Relaxed structures from a DFT study of the reaction SiH2Cl* → SiH2* + Cl* (decomposition of an adsorbed fragment; the group's Cl moves to a surface Si atom that is three or more bonds from its site, and its Si atom bonds to a surface Si atom that is two bonds from its site) at the two atoms of one dimer (Si-SiH2Cl and Ge-Cl) on otherwise clean Si(001)-2×1

They can include metastable forms and reference structures, such as a clean host or a free molecule. Learned potentials proposed many of the starting structures, and made any amorphous part.

A slab (Cl2GeH34Si112), relaxed in r2SCAN+rVV10 with the first 64 atoms held:
149
Lattice="15.3748 0 0 0 15.3748 0 0 0 25" pbc="T T F"
H 1.922 0.789 6
H 5.766 0.789 6
H 9.609 0.789 6
H 13.453 0.789 6
H 1.922 3.055 6
H 5.766 3.055 6
H 9.609 3.055 6
H 13.453 3.055 6
H 1.922 4.633 6
H 5.766 4.633 6
H 9.609 4.633 6
H 13.453 4.633 6
H 1.922 6.899 6
H 5.766 6.899 6
H 9.609 6.899 6
H 13.453 6.899 6
H 1.922 8.476 6
H 5.766 8.476 6
H 9.609 8.476 6
H 13.453 8.476 6
H 1.922 10.742 6
H 5.766 10.742 6
H 9.609 10.742 6
H 13.453 10.742 6
H 1.922 12.32 6
H 5.766 12.32 6
H 9.609 12.32 6
H 13.453 12.32 6
H 1.922 14.586 6
H 5.766 14.586 6
H 9.609 14.586 6
H 13.453 14.586 6
Si 1.922 1.922 6.968
Si 5.766 1.922 6.968
Si 9.609 1.922 6.968
Si 13.453 1.922 6.968
Si 1.922 5.766 6.968
Si 5.766 5.766 6.968
Si 9.609 5.766 6.968
Si 13.453 5.766 6.968
Si 1.922 9.609 6.968
Si 5.766 9.609 6.968
Si 9.609 9.609 6.968
Si 13.453 9.609 6.968
Si 1.922 13.453 6.968
Si 5.766 13.453 6.968
Si 9.609 13.453 6.968
Si 13.453 13.453 6.968
Si 0 1.922 8.327
Si 3.844 1.922 8.327
Si 7.687 1.922 8.327
Si 11.531 1.922 8.327
Si 0 5.766 8.327
Si 3.844 5.766 8.327
Si 7.687 5.766 8.327
Si 11.531 5.766 8.327
Si 0 9.609 8.327
Si 3.844 9.609 8.327
Si 7.687 9.609 8.327
Si 11.531 9.609 8.327
Si 0 13.453 8.327
Si 3.844 13.453 8.327
Si 7.687 13.453 8.327
Si 11.531 13.453 8.327
Si 3.909 0 9.681
Si 7.675 -0.001 9.687
Si 11.598 -0.001 9.683
Si 15.359 0 9.687
Si 3.862 3.843 9.685
Si 7.631 3.844 9.689
Si 11.544 3.843 9.689
Si 15.315 3.842 9.68
Si 3.903 7.687 9.681
Si 7.658 7.687 9.677
Si 11.589 7.686 9.678
Si 15.359 7.687 9.685
Si 3.861 11.533 9.683
Si 7.629 11.531 9.686
Si 11.548 11.533 9.685
Si 15.316 11.534 9.679
Si 1.955 0.002 10.942
Si 1.893 3.845 10.941
Si 1.952 7.688 10.944
Si 9.627 7.682 10.923
Si 1.893 11.532 10.94
Si 9.646 15.372 10.944
Si 9.583 3.847 10.964
Si 9.585 11.532 10.951
Si 5.795 0 11.141
Si 13.482 0 11.146
Si 5.737 3.843 11.142
Si 13.429 3.835 11.134
Si 5.784 7.686 11.14
Si 13.476 7.688 11.135
Si 5.736 11.533 11.139
Si 13.43 11.542 11.133
Si 9.58 9.595 12.244
Si 1.923 1.924 12.269
Si 9.616 1.913 12.28
Si 1.922 5.766 12.272
Si 9.572 5.783 12.269
Si 1.922 9.611 12.27
Si 1.922 13.453 12.266
Si 9.61 13.454 12.283
Si 13.474 5.76 12.533
Si 5.762 9.613 12.541
Si 13.474 9.618 12.53
Si 5.762 13.454 12.55
Si 5.762 1.92 12.55
Si 13.454 1.92 12.558
Si 5.761 5.762 12.551
Si 13.453 13.454 12.559
Si 11.43 5.764 13.747
Si 11.425 9.614 13.733
Si 3.737 1.819 13.807
Si 11.431 1.79 13.822
Si 0.109 2.031 13.807
Si 7.789 2.011 13.806
Si 0.11 5.653 13.809
Si 7.789 5.707 13.798
Si 3.738 5.875 13.808
Si 3.739 9.503 13.802
Si 0.111 9.722 13.809
Si 7.801 9.667 13.764
Si 0.111 13.346 13.806
Si 7.785 13.351 13.812
Si 3.736 13.561 13.804
Si 11.428 13.581 13.826
Si 0.994 0.001 14.538
Si 2.853 3.848 14.545
Si 10.495 3.788 14.534
Si 0.988 7.688 14.539
Si 2.856 11.53 14.538
Si 10.486 11.585 14.535
Si 8.682 15.369 14.556
Si 8.247 7.698 14.979
Ge 10.699 7.693 14.991
Si 8.289 3.853 15.214
Si 8.273 11.501 15.224
Si 3.217 0.001 15.263
Si 10.908 -0.001 15.294
Si 0.626 3.842 15.273
Si 3.211 7.691 15.264
Si 0.633 11.535 15.269
Cl 11.55 7.707 17.005
H 6.229 8.946 17.036
Si 7.26 7.88 17.1
Cl 6.283 6.118 17.559
H 8.226 8.173 18.182

A slab (Cl2GeH34Si112), relaxed in r2SCAN+rVV10 with the first 64 atoms held:
149
Lattice="15.3748 0 0 0 15.3748 0 0 0 25" pbc="T T F"
H 1.922 0.789 6
H 5.766 0.789 6
H 9.609 0.789 6
H 13.453 0.789 6
H 1.922 3.055 6
H 5.766 3.055 6
H 9.609 3.055 6
H 13.453 3.055 6
H 1.922 4.633 6
H 5.766 4.633 6
H 9.609 4.633 6
H 13.453 4.633 6
H 1.922 6.899 6
H 5.766 6.899 6
H 9.609 6.899 6
H 13.453 6.899 6
H 1.922 8.476 6
H 5.766 8.476 6
H 9.609 8.476 6
H 13.453 8.476 6
H 1.922 10.742 6
H 5.766 10.742 6
H 9.609 10.742 6
H 13.453 10.742 6
H 1.922 12.32 6
H 5.766 12.32 6
H 9.609 12.32 6
H 13.453 12.32 6
H 1.922 14.586 6
H 5.766 14.586 6
H 9.609 14.586 6
H 13.453 14.586 6
Si 1.922 1.922 6.968
Si 5.766 1.922 6.968
Si 9.609 1.922 6.968
Si 13.453 1.922 6.968
Si 1.922 5.766 6.968
Si 5.766 5.766 6.968
Si 9.609 5.766 6.968
Si 13.453 5.766 6.968
Si 1.922 9.609 6.968
Si 5.766 9.609 6.968
Si 9.609 9.609 6.968
Si 13.453 9.609 6.968
Si 1.922 13.453 6.968
Si 5.766 13.453 6.968
Si 9.609 13.453 6.968
Si 13.453 13.453 6.968
Si 0 1.922 8.327
Si 3.844 1.922 8.327
Si 7.687 1.922 8.327
Si 11.531 1.922 8.327
Si 0 5.766 8.327
Si 3.844 5.766 8.327
Si 7.687 5.766 8.327
Si 11.531 5.766 8.327
Si 0 9.609 8.327
Si 3.844 9.609 8.327
Si 7.687 9.609 8.327
Si 11.531 9.609 8.327
Si 0 13.453 8.327
Si 3.844 13.453 8.327
Si 7.687 13.453 8.327
Si 11.531 13.453 8.327
Si 3.861 0.001 9.689
Si 7.622 0.001 9.684
Si 11.542 0.001 9.689
Si 15.31 0 9.682
Si 3.903 3.84 9.677
Si 7.672 3.841 9.684
Si 11.592 3.843 9.685
Si 15.359 3.842 9.683
Si 3.859 7.688 9.684
Si 7.632 7.688 9.682
Si 11.561 7.689 9.679
Si 15.313 7.688 9.684
Si 3.902 11.533 9.678
Si 7.67 11.532 9.685
Si 11.587 11.529 9.689
Si 15.356 11.532 9.684
Si 1.889 0 10.943
Si 9.572 0.005 10.949
Si 1.953 3.844 10.94
Si 9.636 3.841 10.947
Si 1.892 7.687 10.944
Si 9.596 7.69 10.93
Si 1.951 11.532 10.939
Si 9.63 11.527 10.957
Si 5.739 0.002 11.149
Si 13.424 0.001 11.142
Si 5.788 3.83 11.127
Si 13.484 3.842 11.14
Si 5.742 7.688 11.133
Si 13.43 7.687 11.148
Si 5.788 11.542 11.131
Si 13.481 11.532 11.142
Si 9.655 5.772 12.246
Si 1.923 1.923 12.269
Si 9.609 1.925 12.287
Si 1.925 5.763 12.27
Si 1.92 9.611 12.268
Si 9.638 9.597 12.269
Si 1.921 13.452 12.268
Si 9.609 13.457 12.277
Si 5.747 5.753 12.52
Si 5.745 9.619 12.529
Si 13.456 13.455 12.55
Si 5.77 1.925 12.561
Si 13.454 1.921 12.552
Si 13.458 5.757 12.55
Si 13.456 9.616 12.553
Si 5.766 13.453 12.557
Si 7.797 5.787 13.712
Si 0.108 1.816 13.806
Si 7.795 1.819 13.831
Si 3.737 2.032 13.806
Si 11.431 2.03 13.815
Si 11.425 5.642 13.783
Si 3.74 5.652 13.806
Si 0.109 5.869 13.805
Si 0.108 9.502 13.807
Si 7.778 9.582 13.759
Si 3.733 9.723 13.803
Si 11.422 9.716 13.792
Si 3.736 13.345 13.804
Si 11.428 13.364 13.807
Si 0.108 13.557 13.806
Si 7.793 13.573 13.817
Si 2.852 0.002 14.535
Si 0.996 3.843 14.543
Si 2.86 7.686 14.532
Si 0.994 11.529 14.544
Si 8.725 11.569 14.542
Si 10.543 0.01 14.55
Si 8.725 3.824 14.575
Ge 10.864 7.675 14.935
Si 8.41 7.67 14.976
Si 10.937 11.535 15.246
Si 0.631 -0.001 15.259
Si 8.316 0.003 15.28
Si 3.223 3.843 15.273
Si 10.954 3.848 15.274
Si 0.639 7.685 15.259
Si 3.221 11.534 15.271
Cl 11.56 7.666 17.011
Si 7.487 7.384 17.101
H 6.027 7.655 17.076
Cl 7.731 5.386 17.59
H 8.133 8.196 18.155

A slab (Cl2GeH36Si112), relaxed in r2SCAN+rVV10 with the first 64 atoms held:
151
Lattice="15.3748 0 0 0 15.3748 0 0 0 25" pbc="T T F"
H 1.922 0.789 6
H 5.766 0.789 6
H 9.609 0.789 6
H 13.453 0.789 6
H 1.922 3.055 6
H 5.766 3.055 6
H 9.609 3.055 6
H 13.453 3.055 6
H 1.922 4.633 6
H 5.766 4.633 6
H 9.609 4.633 6
H 13.453 4.633 6
H 1.922 6.899 6
H 5.766 6.899 6
H 9.609 6.899 6
H 13.453 6.899 6
H 1.922 8.476 6
H 5.766 8.476 6
H 9.609 8.476 6
H 13.453 8.476 6
H 1.922 10.742 6
H 5.766 10.742 6
H 9.609 10.742 6
H 13.453 10.742 6
H 1.922 12.32 6
H 5.766 12.32 6
H 9.609 12.32 6
H 13.453 12.32 6
H 1.922 14.586 6
H 5.766 14.586 6
H 9.609 14.586 6
H 13.453 14.586 6
Si 1.922 1.922 6.968
Si 5.766 1.922 6.968
Si 9.609 1.922 6.968
Si 13.453 1.922 6.968
Si 1.922 5.766 6.968
Si 5.766 5.766 6.968
Si 9.609 5.766 6.968
Si 13.453 5.766 6.968
Si 1.922 9.609 6.968
Si 5.766 9.609 6.968
Si 9.609 9.609 6.968
Si 13.453 9.609 6.968
Si 1.922 13.453 6.968
Si 5.766 13.453 6.968
Si 9.609 13.453 6.968
Si 13.453 13.453 6.968
Si 0 1.922 8.327
Si 3.844 1.922 8.327
Si 7.687 1.922 8.327
Si 11.531 1.922 8.327
Si 0 5.766 8.327
Si 3.844 5.766 8.327
Si 7.687 5.766 8.327
Si 11.531 5.766 8.327
Si 0 9.609 8.327
Si 3.844 9.609 8.327
Si 7.687 9.609 8.327
Si 11.531 9.609 8.327
Si 0 13.453 8.327
Si 3.844 13.453 8.327
Si 7.687 13.453 8.327
Si 11.531 13.453 8.327
Si 15.308 0.001 9.682
Si 3.897 3.846 9.693
Si 7.665 3.845 9.693
Si 15.347 3.843 9.69
Si 11.562 3.851 9.703
Si 3.87 7.681 9.671
Si 7.639 7.685 9.678
Si 11.574 7.673 9.665
Si 15.328 7.683 9.674
Si 3.891 11.539 9.675
Si 7.662 11.536 9.673
Si 11.602 11.544 9.664
Si 15.37 11.535 9.682
Si 3.866 15.371 9.697
Si 7.63 15.371 9.696
Si 11.529 15.368 9.705
Si 1.887 0 10.943
Si 1.909 7.687 10.926
Si 9.615 7.653 10.906
Si 9.644 11.565 10.899
Si 1.936 3.847 10.957
Si 9.605 3.868 10.997
Si 1.95 11.526 10.96
Si 9.566 15.349 10.997
Si 13.422 0.004 11.145
Si 13.462 3.837 11.145
Si 5.745 7.675 11.121
Si 13.447 7.672 11.124
Si 13.486 11.548 11.116
Si 5.774 11.554 11.116
Si 5.791 3.846 11.154
Si 5.749 15.363 11.166
Si 9.712 9.612 12.113
Si 1.915 1.918 12.278
Si 9.591 1.921 12.297
Si 1.939 5.78 12.26
Si 9.586 5.805 12.34
Si 1.977 9.591 12.265
Si 9.548 13.409 12.331
Si 1.919 13.457 12.28
Si 5.745 9.62 12.468
Si 13.492 9.615 12.487
Si 13.46 13.453 12.549
Si 5.763 1.92 12.564
Si 13.444 1.921 12.568
Si 5.755 5.771 12.565
Si 13.424 5.759 12.551
Si 5.78 13.439 12.589
Si 7.867 9.624 13.47
Si 0.125 9.571 13.749
Si 11.461 9.653 13.677
Si 0.101 1.804 13.821
Si 7.784 1.825 13.836
Si 3.732 2.019 13.812
Si 11.411 2.022 13.825
Si 3.716 5.699 13.787
Si 11.398 5.677 13.825
Si 0.096 5.805 13.763
Si 3.76 9.669 13.798
Si 3.737 13.35 13.812
Si 11.422 13.399 13.789
Si 0.105 13.572 13.823
Si 7.742 5.889 13.898
Si 7.784 13.427 13.92
Si 1.031 3.814 14.541
Si 1.044 11.564 14.537
Si 10.494 0.011 14.561
Si 8.686 3.853 14.593
Si 2.849 15.37 14.561
Si 3.188 7.682 14.947
Ge 10.812 7.729 14.931
Si 0.78 7.691 15.006
Si 8.37 7.926 15.007
Si 8.389 11.343 14.988
Si 10.783 11.473 14.986
Si 3.242 3.86 15.236
Si 3.254 11.51 15.236
Si 0.622 0.001 15.286
Si 10.907 3.848 15.255
Si 8.29 15.35 15.25
H 0.248 7.701 16.396
H 6.148 9.662 16.438
H 11.362 11.44 16.358
Si 7.636 9.644 16.521
Cl 3.899 7.634 16.903
Cl 11.632 7.875 16.961
H 8.044 9.633 17.952

A slab (Cl2GeH34Si112), relaxed in r2SCAN+rVV10 with the first 64 atoms held:
149
Lattice="15.3748 0 0 0 15.3748 0 0 0 25" pbc="T T F"
H 1.922 0.789 6
H 5.766 0.789 6
H 9.609 0.789 6
H 13.453 0.789 6
H 1.922 3.055 6
H 5.766 3.055 6
H 9.609 3.055 6
H 13.453 3.055 6
H 1.922 4.633 6
H 5.766 4.633 6
H 9.609 4.633 6
H 13.453 4.633 6
H 1.922 6.899 6
H 5.766 6.899 6
H 9.609 6.899 6
H 13.453 6.899 6
H 1.922 8.476 6
H 5.766 8.476 6
H 9.609 8.476 6
H 13.453 8.476 6
H 1.922 10.742 6
H 5.766 10.742 6
H 9.609 10.742 6
H 13.453 10.742 6
H 1.922 12.32 6
H 5.766 12.32 6
H 9.609 12.32 6
H 13.453 12.32 6
H 1.922 14.586 6
H 5.766 14.586 6
H 9.609 14.586 6
H 13.453 14.586 6
Si 1.922 1.922 6.968
Si 5.766 1.922 6.968
Si 9.609 1.922 6.968
Si 13.453 1.922 6.968
Si 1.922 5.766 6.968
Si 5.766 5.766 6.968
Si 9.609 5.766 6.968
Si 13.453 5.766 6.968
Si 1.922 9.609 6.968
Si 5.766 9.609 6.968
Si 9.609 9.609 6.968
Si 13.453 9.609 6.968
Si 1.922 13.453 6.968
Si 5.766 13.453 6.968
Si 9.609 13.453 6.968
Si 13.453 13.453 6.968
Si 0 1.922 8.327
Si 3.844 1.922 8.327
Si 7.687 1.922 8.327
Si 11.531 1.922 8.327
Si 0 5.766 8.327
Si 3.844 5.766 8.327
Si 7.687 5.766 8.327
Si 11.531 5.766 8.327
Si 0 9.609 8.327
Si 3.844 9.609 8.327
Si 7.687 9.609 8.327
Si 11.531 9.609 8.327
Si 0 13.453 8.327
Si 3.844 13.453 8.327
Si 7.687 13.453 8.327
Si 11.531 13.453 8.327
Si 15.31 0.001 9.682
Si 3.897 3.847 9.692
Si 7.664 3.846 9.692
Si 15.348 3.843 9.69
Si 11.56 3.85 9.703
Si 3.863 7.68 9.674
Si 7.634 7.685 9.676
Si 11.571 7.673 9.665
Si 15.328 7.683 9.675
Si 3.895 11.538 9.674
Si 7.668 11.537 9.677
Si 11.601 11.545 9.664
Si 15.372 11.535 9.682
Si 3.869 15.372 9.695
Si 7.63 15.37 9.695
Si 11.528 15.367 9.705
Si 1.891 0.001 10.939
Si 1.903 7.687 10.938
Si 9.609 7.652 10.904
Si 9.65 11.569 10.91
Si 1.938 3.848 10.956
Si 9.603 3.868 10.995
Si 1.954 11.525 10.959
Si 9.564 15.346 10.998
Si 13.423 0.005 11.143
Si 13.461 3.836 11.143
Si 5.739 7.673 11.119
Si 13.445 7.671 11.122
Si 13.487 11.549 11.115
Si 5.778 11.555 11.114
Si 5.792 3.845 11.151
Si 5.75 15.363 11.165
Si 9.708 9.609 12.114
Si 1.916 1.918 12.274
Si 9.589 1.921 12.291
Si 1.939 5.778 12.273
Si 9.581 5.805 12.338
Si 1.98 9.593 12.277
Si 9.551 13.411 12.348
Si 1.924 13.459 12.273
Si 13.416 5.757 12.549
Si 5.744 9.619 12.463
Si 13.488 9.615 12.482
Si 13.47 13.455 12.546
Si 5.764 1.921 12.561
Si 13.443 1.92 12.567
Si 5.755 5.769 12.562
Si 5.783 13.439 12.588
Si 7.861 9.622 13.469
Si 11.464 9.647 13.675
Si 0.103 1.804 13.816
Si 7.782 1.821 13.832
Si 3.733 2.023 13.807
Si 11.406 2.019 13.818
Si 3.722 5.692 13.792
Si 11.392 5.676 13.824
Si 0.08 5.799 13.771
Si 0.11 9.576 13.756
Si 3.768 9.672 13.802
Si 3.74 13.346 13.808
Si 11.443 13.406 13.802
Si 0.114 13.572 13.817
Si 7.739 5.889 13.897
Si 7.78 13.432 13.927
Si 1.029 3.813 14.542
Si 1.043 11.562 14.538
Si 10.495 0.008 14.566
Si 8.681 3.851 14.589
Si 2.853 15.37 14.551
Si 0.804 7.689 14.949
Si 3.207 7.681 14.944
Ge 10.811 7.727 14.934
Si 10.761 11.477 14.93
Si 8.368 7.926 15.008
Si 8.377 11.344 14.988
Si 10.901 3.844 15.249
Si 3.242 3.856 15.241
Si 3.257 11.512 15.24
Si 0.627 0.001 15.281
Si 8.287 15.353 15.259
H 6.146 9.661 16.429
Si 7.633 9.644 16.52
Cl 3.916 7.636 16.899
Cl 11.632 7.867 16.963
H 8.038 9.632 17.952

A slab (Cl2GeH34Si112), relaxed in r2SCAN+rVV10 with the first 64 atoms held:
149
Lattice="15.3748 0 0 0 15.3748 0 0 0 25" pbc="T T F"
H 1.922 0.789 6
H 5.766 0.789 6
H 9.609 0.789 6
H 13.453 0.789 6
H 1.922 3.055 6
H 5.766 3.055 6
H 9.609 3.055 6
H 13.453 3.055 6
H 1.922 4.633 6
H 5.766 4.633 6
H 9.609 4.633 6
H 13.453 4.633 6
H 1.922 6.899 6
H 5.766 6.899 6
H 9.609 6.899 6
H 13.453 6.899 6
H 1.922 8.476 6
H 5.766 8.476 6
H 9.609 8.476 6
H 13.453 8.476 6
H 1.922 10.742 6
H 5.766 10.742 6
H 9.609 10.742 6
H 13.453 10.742 6
H 1.922 12.32 6
H 5.766 12.32 6
H 9.609 12.32 6
H 13.453 12.32 6
H 1.922 14.586 6
H 5.766 14.586 6
H 9.609 14.586 6
H 13.453 14.586 6
Si 1.922 1.922 6.968
Si 5.766 1.922 6.968
Si 9.609 1.922 6.968
Si 13.453 1.922 6.968
Si 1.922 5.766 6.968
Si 5.766 5.766 6.968
Si 9.609 5.766 6.968
Si 13.453 5.766 6.968
Si 1.922 9.609 6.968
Si 5.766 9.609 6.968
Si 9.609 9.609 6.968
Si 13.453 9.609 6.968
Si 1.922 13.453 6.968
Si 5.766 13.453 6.968
Si 9.609 13.453 6.968
Si 13.453 13.453 6.968
Si 0 1.922 8.327
Si 3.844 1.922 8.327
Si 7.687 1.922 8.327
Si 11.531 1.922 8.327
Si 0 5.766 8.327
Si 3.844 5.766 8.327
Si 7.687 5.766 8.327
Si 11.531 5.766 8.327
Si 0 9.609 8.327
Si 3.844 9.609 8.327
Si 7.687 9.609 8.327
Si 11.531 9.609 8.327
Si 0 13.453 8.327
Si 3.844 13.453 8.327
Si 7.687 13.453 8.327
Si 11.531 13.453 8.327
Si 3.876 0.002 9.7
Si 7.648 0.002 9.702
Si 11.546 0.008 9.698
Si 15.317 0.001 9.68
Si 3.885 3.836 9.664
Si 7.655 3.842 9.668
Si 11.594 3.83 9.674
Si 15.353 3.839 9.686
Si 3.871 7.695 9.681
Si 7.648 7.69 9.684
Si 11.586 7.699 9.66
Si 15.337 7.689 9.671
Si 3.895 11.528 9.684
Si 7.649 11.528 9.687
Si 11.547 11.524 9.711
Si 15.339 11.533 9.691
Si 1.895 0 10.943
Si 1.946 3.841 10.941
Si 9.625 3.812 10.904
Si 1.907 7.687 10.942
Si 9.635 7.717 10.907
Si 1.938 11.532 10.941
Si 9.594 0.021 10.996
Si 9.577 11.505 10.997
Si 13.436 0.005 11.14
Si 5.763 3.827 11.1
Si 13.475 3.828 11.142
Si 5.75 7.711 11.132
Si 13.458 7.692 11.114
Si 5.776 11.523 11.149
Si 5.765 0.003 11.17
Si 13.451 11.539 11.152
Si 9.716 5.764 12.126
Si 1.91 1.922 12.27
Si 9.583 1.962 12.33
Si 1.946 5.764 12.267
Si 1.917 9.61 12.267
Si 9.543 9.565 12.331
Si 1.914 13.452 12.27
Si 9.592 13.45 12.301
Si 5.743 5.755 12.461
Si 13.51 5.771 12.51
Si 13.468 9.602 12.535
Si 5.755 1.946 12.566
Si 13.433 1.914 12.57
Si 5.774 9.611 12.585
Si 5.762 13.441 12.565
Si 13.44 13.466 12.563
Si 7.86 5.767 13.474
Si 11.474 5.729 13.694
Si 0.096 1.81 13.811
Si 11.388 1.871 13.822
Si 3.723 2.038 13.804
Si 3.765 5.657 13.8
Si 0.133 5.871 13.797
Si 0.108 9.492 13.808
Si 11.431 9.594 13.765
Si 3.73 9.724 13.801
Si 3.728 13.341 13.807
Si 7.781 13.347 13.837
Si 0.099 13.563 13.807
Si 11.413 13.572 13.831
Si 7.748 2.05 13.893
Si 7.771 9.598 13.921
Si 2.855 0.002 14.539
Si 0.992 3.837 14.541
Si 2.866 7.686 14.527
Si 0.976 11.529 14.54
Si 8.673 0.007 14.589
Si 10.5 11.564 14.57
Si 10.829 3.861 14.951
Si 8.43 4.073 15
Si 8.303 7.496 14.994
Ge 10.744 7.627 14.957
Si 10.892 0.029 15.243
Si 0.633 -0.001 15.265
Si 3.22 3.851 15.266
Si 0.644 7.678 15.265
Si 3.199 11.53 15.266
Si 8.293 11.508 15.263
H 6.162 5.704 16.479
Si 7.653 5.76 16.532
Cl 11.604 3.9 16.876
Cl 11.559 7.674 16.985
H 8.084 5.772 17.956

A slab (Cl2GeH34Si112), relaxed in r2SCAN+rVV10 with the first 64 atoms held:
149
Lattice="15.3748 0 0 0 15.3748 0 0 0 25" pbc="T T F"
H 1.922 0.789 6
H 5.766 0.789 6
H 9.609 0.789 6
H 13.453 0.789 6
H 1.922 3.055 6
H 5.766 3.055 6
H 9.609 3.055 6
H 13.453 3.055 6
H 1.922 4.633 6
H 5.766 4.633 6
H 9.609 4.633 6
H 13.453 4.633 6
H 1.922 6.899 6
H 5.766 6.899 6
H 9.609 6.899 6
H 13.453 6.899 6
H 1.922 8.476 6
H 5.766 8.476 6
H 9.609 8.476 6
H 13.453 8.476 6
H 1.922 10.742 6
H 5.766 10.742 6
H 9.609 10.742 6
H 13.453 10.742 6
H 1.922 12.32 6
H 5.766 12.32 6
H 9.609 12.32 6
H 13.453 12.32 6
H 1.922 14.586 6
H 5.766 14.586 6
H 9.609 14.586 6
H 13.453 14.586 6
Si 1.922 1.922 6.968
Si 5.766 1.922 6.968
Si 9.609 1.922 6.968
Si 13.453 1.922 6.968
Si 1.922 5.766 6.968
Si 5.766 5.766 6.968
Si 9.609 5.766 6.968
Si 13.453 5.766 6.968
Si 1.922 9.609 6.968
Si 5.766 9.609 6.968
Si 9.609 9.609 6.968
Si 13.453 9.609 6.968
Si 1.922 13.453 6.968
Si 5.766 13.453 6.968
Si 9.609 13.453 6.968
Si 13.453 13.453 6.968
Si 0 1.922 8.327
Si 3.844 1.922 8.327
Si 7.687 1.922 8.327
Si 11.531 1.922 8.327
Si 0 5.766 8.327
Si 3.844 5.766 8.327
Si 7.687 5.766 8.327
Si 11.531 5.766 8.327
Si 0 9.609 8.327
Si 3.844 9.609 8.327
Si 7.687 9.609 8.327
Si 11.531 9.609 8.327
Si 0 13.453 8.327
Si 3.844 13.453 8.327
Si 7.687 13.453 8.327
Si 11.531 13.453 8.327
Si 3.876 0.003 9.695
Si 7.661 0.011 9.716
Si 11.544 0.01 9.707
Si 3.884 3.836 9.663
Si 7.65 3.839 9.665
Si 11.594 3.829 9.671
Si 15.358 3.837 9.678
Si 3.861 7.695 9.677
Si 7.636 7.691 9.678
Si 11.574 7.701 9.666
Si 15.329 7.693 9.672
Si 3.899 11.528 9.684
Si 7.661 11.527 9.689
Si 11.56 11.524 9.709
Si 15.342 11.531 9.692
Si 15.317 15.373 9.683
Si 1.945 3.842 10.939
Si 9.622 3.818 10.898
Si 1.9 7.692 10.942
Si 9.614 7.756 10.907
Si 1.944 11.53 10.94
Si 1.899 15.368 10.941
Si 9.608 0.025 11.038
Si 9.594 11.509 10.991
Si 5.761 3.827 11.101
Si 13.481 3.822 11.127
Si 5.738 7.714 11.121
Si 13.451 7.711 11.118
Si 5.784 11.521 11.143
Si 13.435 15.351 11.148
Si 5.763 -0.001 11.163
Si 13.462 11.529 11.157
Si 9.671 5.783 12.086
Si 1.918 1.919 12.261
Si 1.939 5.765 12.263
Si 1.917 9.611 12.273
Si 1.921 13.449 12.274
Si 9.639 13.437 12.313
Si 9.57 2.005 12.381
Si 9.588 9.587 12.353
Si 13.478 1.905 12.548
Si 5.723 5.761 12.453
Si 13.531 5.767 12.474
Si 5.74 1.94 12.561
Si 5.774 9.607 12.578
Si 13.433 9.605 12.567
Si 5.762 13.439 12.554
Si 13.424 13.442 12.583
Si 7.835 5.779 13.468
Si 11.479 5.775 13.611
Si 0.119 1.799 13.813
Si 3.716 2.032 13.804
Si 3.753 5.66 13.797
Si 0.129 5.873 13.798
Si 0.098 9.496 13.803
Si 3.736 9.725 13.805
Si 11.407 9.734 13.826
Si 3.738 13.333 13.811
Si 7.794 13.366 13.793
Si 0.099 13.547 13.8
Si 11.486 1.81 13.87
Si 7.711 2.036 13.917
Si 7.774 9.562 13.895
Si 11.4 13.328 13.855
Si 0.994 3.838 14.536
Si 2.862 7.692 14.528
Si 0.986 11.522 14.543
Si 2.858 15.364 14.54
Si 8.64 0.004 14.602
Si 10.673 3.842 14.563
Ge 10.793 7.662 14.918
Si 8.355 4.069 15.002
Si 8.351 7.492 14.976
Si 8.552 11.488 15.058
Si 10.87 15.292 15.086
Si 3.219 3.85 15.262
Si 0.64 7.684 15.261
Si 3.211 11.526 15.276
Si 10.955 11.509 15.323
Si 0.636 15.356 15.263
Si 7.709 5.807 16.549
H 6.219 5.726 16.551
Cl 7.59 11.566 16.913
Cl 11.575 7.404 16.952
H 8.2 5.792 17.952
